Relaxed structures from a DFT study of Be on Hf's site in HfO2 (P21/c)

They can include metastable forms, forms that only their symmetry keeps from distorting, and reference structures, such as a clean host or a free molecule. Many lattices were held, and may come from another functional. Learned potentials proposed many of the starting structures, and made any amorphous part.

A supercell with the defect (1 Be, 31 Hf and 64 O atoms, charge -2), relaxed in r2SCAN:
96
Lattice="1.7293 0 -10.4475 9.3624 0 5.2101 -5.1136 -10.3633 0.0068" pbc="T T T"
O -1.32 -8.642 -9.629
Hf 0.432 -2.379 -9.31
Hf -2.528 -10.19 -8.905
O 4.352 -0.861 -8.659
O -0.799 -6.082 -8.64
O 0.944 -3.961 -8.066
O 1.047 -9.044 -7.943
O 1.477 -1.248 -7.843
O 1.552 -6.537 -7.723
O -1.761 -9.526 -6.999
O 3.383 -4.306 -7.03
Hf 5.089 -5.423 -6.765
Hf 0.029 -5.321 -6.737
Hf 5.062 -0.256 -6.747
Hf 2.175 -8.003 -6.317
Hf 7.309 -2.815 -6.3
Be 3.138 -3.139 -6.071
O 3.991 -1.847 -6.075
O -1.176 -6.893 -6.032
O 3.918 -6.929 -6.048
O 0.614 -9.124 -5.334
O 5.728 -9.131 -5.343
O 5.744 -3.951 -5.342
O 0.468 -4.025 -5.211
O 1.159 -6.471 -5.117
O 6.225 -6.455 -5.12
O 6.223 -1.259 -5.093
O 1.001 -1.135 -5.066
O 3.002 -3.514 -4.538
O 2.942 -8.658 -4.426
O -2.173 -8.622 -4.409
O 8.029 -3.453 -4.416
Hf -0.449 -7.538 -4.151
Hf -0.4 -2.384 -4.19
Hf 4.653 -7.556 -4.142
Hf 4.674 -2.356 -4.112
Hf 1.743 -4.928 -3.754
Hf -3.379 -10.135 -3.721
Hf 1.766 -10.141 -3.677
Hf 6.884 -4.97 -3.702
O 3.475 -6.06 -3.434
O -1.628 -6.039 -3.415
O 3.475 -0.863 -3.443
O 8.517 -0.917 -3.407
O 0.181 -9.015 -2.716
O 5.309 -8.988 -2.729
O 0.198 -3.834 -2.688
O 5.304 -3.836 -2.731
O 0.687 -6.505 -2.507
O 5.787 -6.497 -2.505
O 0.694 -1.335 -2.505
O 5.774 -1.322 -2.484
O 2.536 -4.263 -1.877
O -2.619 -9.502 -1.793
O 2.517 -9.475 -1.803
O 7.596 -4.326 -1.804
Hf -0.874 -5.395 -1.518
Hf 4.216 -5.388 -1.549
Hf 9.391 -0.263 -1.537
Hf 4.214 -0.207 -1.523
Hf 1.328 -7.989 -1.088
Hf 6.459 -7.97 -1.102
Hf 1.322 -2.805 -1.099
Hf 6.44 -2.809 -1.084
O -2.063 -6.913 -0.811
O 3.029 -6.866 -0.802
O 3.056 -1.719 -0.815
O 8.133 -1.724 -0.829
O -0.239 -9.105 -0.111
O 4.878 -9.037 -0.14
O -0.227 -3.915 -0.129
O 4.851 -3.921 -0.123
O 0.238 -6.424 0.117
O 5.366 -6.413 0.1
O 0.268 -1.273 0.074
O 5.349 -1.25 0.117
O 2.073 -8.638 0.805
O 2.085 -3.472 0.784
O 7.146 -3.429 0.814
Hf -1.334 -7.552 1.101
Hf 3.798 -7.543 1.075
Hf 3.789 -2.377 1.085
Hf 0.903 -10.154 1.533
Hf 6.015 -4.95 1.515
Hf 0.862 -4.923 1.557
O 2.608 -6.054 1.811
O 7.717 -0.886 1.804
O 4.429 -9.028 2.487
O 4.445 -3.853 2.493
O 4.937 -6.528 2.713
O 4.927 -1.342 2.73
O 1.638 -9.506 3.418
O 6.751 -4.322 3.425
Hf 8.472 -0.247 3.675
Hf 5.575 -8.006 4.144
O 7.292 -1.723 4.428

A supercell with the defect (1 Be, 31 Hf and 64 O atoms, charge -2), relaxed in HSE06:
96
Lattice="1.7293 0 -10.4475 9.3624 0 5.2101 -5.1136 -10.3633 0.0068" pbc="T T T"
O -1.31 -8.656 -9.646
Hf 0.426 -2.377 -9.31
Hf -2.527 -10.191 -8.905
O -0.809 -6.096 -8.623
O 4.343 -0.875 -8.644
O 0.951 -3.966 -8.075
O 1.059 -9.044 -7.952
O 1.461 -1.234 -7.849
O 1.543 -6.534 -7.714
O -1.753 -9.514 -7.014
O 3.4 -4.297 -7.047
Hf 5.089 -5.428 -6.766
Hf 0.026 -5.317 -6.737
Hf 5.058 -0.259 -6.748
Hf 2.178 -8.004 -6.317
Hf 7.312 -2.817 -6.3
Be 3.158 -3.146 -6.071
O 3.99 -1.841 -6.061
O -1.186 -6.878 -6.016
O 3.909 -6.916 -6.031
O 5.739 -9.132 -5.351
O 5.757 -3.953 -5.352
O 0.624 -9.123 -5.344
O 0.473 -4.027 -5.21
O 1.151 -6.475 -5.109
O 6.215 -6.459 -5.112
O 6.212 -1.261 -5.084
O 0.98 -1.125 -5.058
O 3.016 -3.533 -4.548
O 2.953 -8.676 -4.443
O -2.163 -8.638 -4.428
O 8.039 -3.471 -4.434
Hf -0.454 -7.537 -4.152
Hf -0.407 -2.385 -4.19
Hf 4.648 -7.554 -4.142
Hf 4.67 -2.356 -4.109
Hf 1.744 -4.928 -3.753
Hf -3.378 -10.133 -3.722
Hf 1.769 -10.141 -3.679
Hf 6.888 -4.971 -3.702
O -1.638 -6.053 -3.4
O 3.464 -6.078 -3.416
O 3.463 -0.878 -3.429
O 8.499 -0.938 -3.386
O 0.191 -9.017 -2.725
O 5.321 -8.983 -2.737
O 0.208 -3.836 -2.691
O 5.315 -3.837 -2.739
O 0.674 -6.504 -2.499
O 5.777 -6.491 -2.497
O 0.683 -1.334 -2.499
O 5.759 -1.321 -2.475
O 2.546 -4.248 -1.894
O -2.61 -9.486 -1.81
O 2.524 -9.46 -1.82
O 7.606 -4.309 -1.82
Hf -0.878 -5.395 -1.517
Hf 4.21 -5.389 -1.55
Hf 9.382 -0.262 -1.537
Hf 4.208 -0.207 -1.523
Hf 1.331 -7.99 -1.089
Hf 6.463 -7.97 -1.104
Hf 1.324 -2.806 -1.1
Hf 6.442 -2.809 -1.085
O -2.074 -6.896 -0.793
O 3.018 -6.852 -0.787
O 3.046 -1.704 -0.799
O 8.122 -1.711 -0.811
O -0.229 -9.104 -0.12
O 4.888 -9.031 -0.149
O -0.216 -3.915 -0.135
O 4.859 -3.918 -0.133
O 0.226 -6.426 0.125
O 5.354 -6.412 0.107
O 0.258 -1.277 0.077
O 5.337 -1.25 0.125
O 2.083 -8.654 0.787
O 2.093 -3.487 0.768
O 7.152 -3.443 0.798
Hf -1.34 -7.55 1.101
Hf 3.794 -7.543 1.073
Hf 3.783 -2.377 1.084
Hf 0.907 -10.153 1.533
Hf 6.019 -4.949 1.514
Hf 0.866 -4.924 1.556
O 2.6 -6.071 1.825
O 7.705 -0.901 1.821
O 4.439 -9.03 2.479
O 4.456 -3.855 2.484
O 4.928 -6.528 2.72
O 4.915 -1.341 2.738
O 1.648 -9.49 3.4
O 6.761 -4.307 3.408
Hf 8.467 -0.248 3.674
Hf 5.58 -8.008 4.145
O 7.28 -1.706 4.446

A supercell with the defect (1 Be, 31 Hf and 64 O atoms, charge -2), relaxed in PBEsol:
96
Lattice="1.7293 0 -10.4475 9.3624 0 5.2101 -5.1136 -10.3633 0.0068" pbc="T T T"
O -1.319 -8.641 -9.631
Hf 0.433 -2.375 -9.312
Hf -2.531 -10.185 -8.906
O 4.35 -0.86 -8.658
O -0.8 -6.081 -8.639
O 0.944 -3.96 -8.067
O 1.048 -9.043 -7.941
O 1.476 -1.248 -7.845
O 1.553 -6.538 -7.725
O -1.759 -9.526 -7.001
O 3.384 -4.311 -7.033
Hf 5.091 -5.427 -6.765
Hf 0.034 -5.325 -6.736
Hf 5.066 -0.259 -6.747
Hf 2.174 -8.008 -6.318
Hf 7.305 -2.82 -6.301
Be 3.136 -3.141 -6.066
O 3.994 -1.844 -6.073
O -1.178 -6.892 -6.032
O 3.918 -6.931 -6.047
O 0.615 -9.123 -5.333
O 5.729 -9.132 -5.341
O 5.743 -3.951 -5.34
O 0.471 -4.023 -5.21
O 1.16 -6.469 -5.119
O 6.225 -6.453 -5.122
O 6.225 -1.257 -5.096
O 1.002 -1.134 -5.069
O 3.006 -3.512 -4.527
O 2.945 -8.657 -4.427
O -2.17 -8.622 -4.412
O 8.03 -3.452 -4.416
Hf -0.447 -7.532 -4.151
Hf -0.398 -2.379 -4.188
Hf 4.656 -7.55 -4.142
Hf 4.681 -2.351 -4.109
Hf 1.74 -4.925 -3.751
Hf -3.38 -10.129 -3.721
Hf 1.764 -10.135 -3.678
Hf 6.882 -4.966 -3.702
O 3.473 -6.06 -3.432
O -1.63 -6.038 -3.414
O 3.475 -0.861 -3.441
O 8.513 -0.92 -3.404
O 0.181 -9.013 -2.714
O 5.309 -8.987 -2.727
O 0.198 -3.834 -2.687
O 5.305 -3.835 -2.727
O 0.687 -6.506 -2.509
O 5.787 -6.498 -2.507
O 0.693 -1.336 -2.507
O 5.776 -1.323 -2.485
O 2.536 -4.267 -1.874
O -2.617 -9.503 -1.794
O 2.519 -9.474 -1.805
O 7.6 -4.327 -1.803
Hf -0.872 -5.4 -1.518
Hf 4.219 -5.394 -1.548
Hf 9.391 -0.264 -1.537
Hf 4.217 -0.211 -1.523
Hf 1.326 -7.994 -1.089
Hf 6.458 -7.974 -1.104
Hf 1.321 -2.81 -1.099
Hf 6.44 -2.813 -1.084
O -2.065 -6.913 -0.81
O 3.027 -6.868 -0.802
O 3.055 -1.72 -0.814
O 8.132 -1.722 -0.826
O -0.238 -9.106 -0.109
O 4.879 -9.038 -0.138
O -0.226 -3.916 -0.128
O 4.852 -3.922 -0.12
O 0.237 -6.424 0.114
O 5.365 -6.412 0.097
O 0.266 -1.272 0.071
O 5.349 -1.248 0.114
O 2.075 -8.638 0.803
O 2.085 -3.47 0.784
O 7.15 -3.428 0.813
Hf -1.333 -7.547 1.101
Hf 3.801 -7.538 1.075
Hf 3.791 -2.371 1.086
Hf 0.902 -10.149 1.532
Hf 6.013 -4.945 1.514
Hf 0.86 -4.92 1.554
O 2.607 -6.055 1.81
O 7.715 -0.886 1.805
O 4.43 -9.028 2.489
O 4.446 -3.851 2.496
O 4.937 -6.528 2.71
O 4.926 -1.343 2.727
O 1.64 -9.506 3.417
O 6.753 -4.322 3.424
Hf 8.474 -0.251 3.675
Hf 5.573 -8.011 4.143
O 7.289 -1.724 4.428

A supercell with the defect (1 Be, 31 Hf and 64 O atoms, charge -2), relaxed in RPBE:
96
Lattice="1.7293 0 -10.4475 9.3624 0 5.2101 -5.1136 -10.3633 0.0068" pbc="T T T"
O -1.343 -8.612 -9.597
Hf 0.441 -2.379 -9.308
Hf -2.53 -10.192 -8.902
O -0.779 -6.049 -8.675
O 4.374 -0.828 -8.689
O 0.939 -3.944 -8.043
O 1.031 -9.04 -7.931
O 1.51 -1.279 -7.828
O 1.567 -6.539 -7.733
O -1.781 -9.555 -6.966
O 3.348 -4.325 -6.994
Hf 5.084 -5.414 -6.764
Hf 0.034 -5.322 -6.736
Hf 5.062 -0.257 -6.745
Hf 2.171 -8.005 -6.317
Hf 7.307 -2.814 -6.298
O 3.937 -6.96 -6.08
O -1.155 -6.926 -6.065
Be 3.096 -3.126 -6.062
O 3.987 -1.856 -6.102
O 0.6 -9.127 -5.321
O 5.712 -9.134 -5.333
O 5.726 -3.949 -5.33
O 0.469 -4.019 -5.217
O 1.172 -6.462 -5.127
O 6.237 -6.446 -5.131
O 6.235 -1.254 -5.106
O 1.044 -1.158 -5.085
O 2.971 -3.471 -4.512
O -2.191 -8.592 -4.376
O 2.921 -8.622 -4.393
O 8.009 -3.418 -4.381
Hf -0.444 -7.539 -4.151
Hf -0.389 -2.382 -4.194
Hf 4.66 -7.556 -4.145
Hf 4.677 -2.354 -4.118
Hf 1.741 -4.927 -3.753
Hf -3.381 -10.139 -3.723
Hf 1.765 -10.139 -3.672
Hf 6.88 -4.967 -3.702
O 3.498 -6.026 -3.468
O 3.498 -0.831 -3.47
O -1.608 -6.009 -3.445
O 8.552 -0.878 -3.444
O 0.167 -9.01 -2.704
O 5.293 -8.993 -2.719
O 0.184 -3.831 -2.683
O 5.288 -3.83 -2.72
O 0.706 -6.509 -2.516
O 5.802 -6.506 -2.515
O 0.711 -1.339 -2.516
O 5.794 -1.326 -2.493
O -2.64 -9.536 -1.761
O 2.502 -9.507 -1.769
O 7.574 -4.361 -1.77
O 2.518 -4.293 -1.847
Hf -0.869 -5.398 -1.519
Hf 4.224 -5.39 -1.55
Hf 9.409 -0.27 -1.537
Hf 4.219 -0.207 -1.524
Hf 1.327 -7.991 -1.085
Hf 6.457 -7.971 -1.099
Hf 1.321 -2.807 -1.098
Hf 6.439 -2.809 -1.081
O 8.158 -1.753 -0.861
O -2.041 -6.948 -0.844
O 3.049 -6.894 -0.83
O 3.079 -1.752 -0.845
O -0.253 -9.11 -0.098
O 4.864 -9.051 -0.128
O -0.241 -3.918 -0.118
O 4.84 -3.927 -0.11
O 0.253 -6.42 0.109
O 5.382 -6.412 0.091
O 0.282 -1.266 0.068
O 5.365 -1.246 0.107
O 2.052 -8.603 0.842
O 2.067 -3.441 0.815
O 7.134 -3.398 0.846
Hf -1.33 -7.553 1.1
Hf 3.801 -7.54 1.078
Hf 3.794 -2.375 1.087
Hf 0.901 -10.154 1.535
Hf 6.014 -4.949 1.518
Hf 0.855 -4.919 1.561
O 2.625 -6.018 1.783
O 7.742 -0.852 1.769
O 4.416 -9.024 2.497
O 4.431 -3.847 2.506
O 4.949 -6.528 2.705
O 4.943 -1.346 2.721
O 1.618 -9.539 3.452
O 6.731 -4.356 3.459
Hf 8.477 -0.246 3.674
Hf 5.571 -8.005 4.143
O 7.315 -1.757 4.393
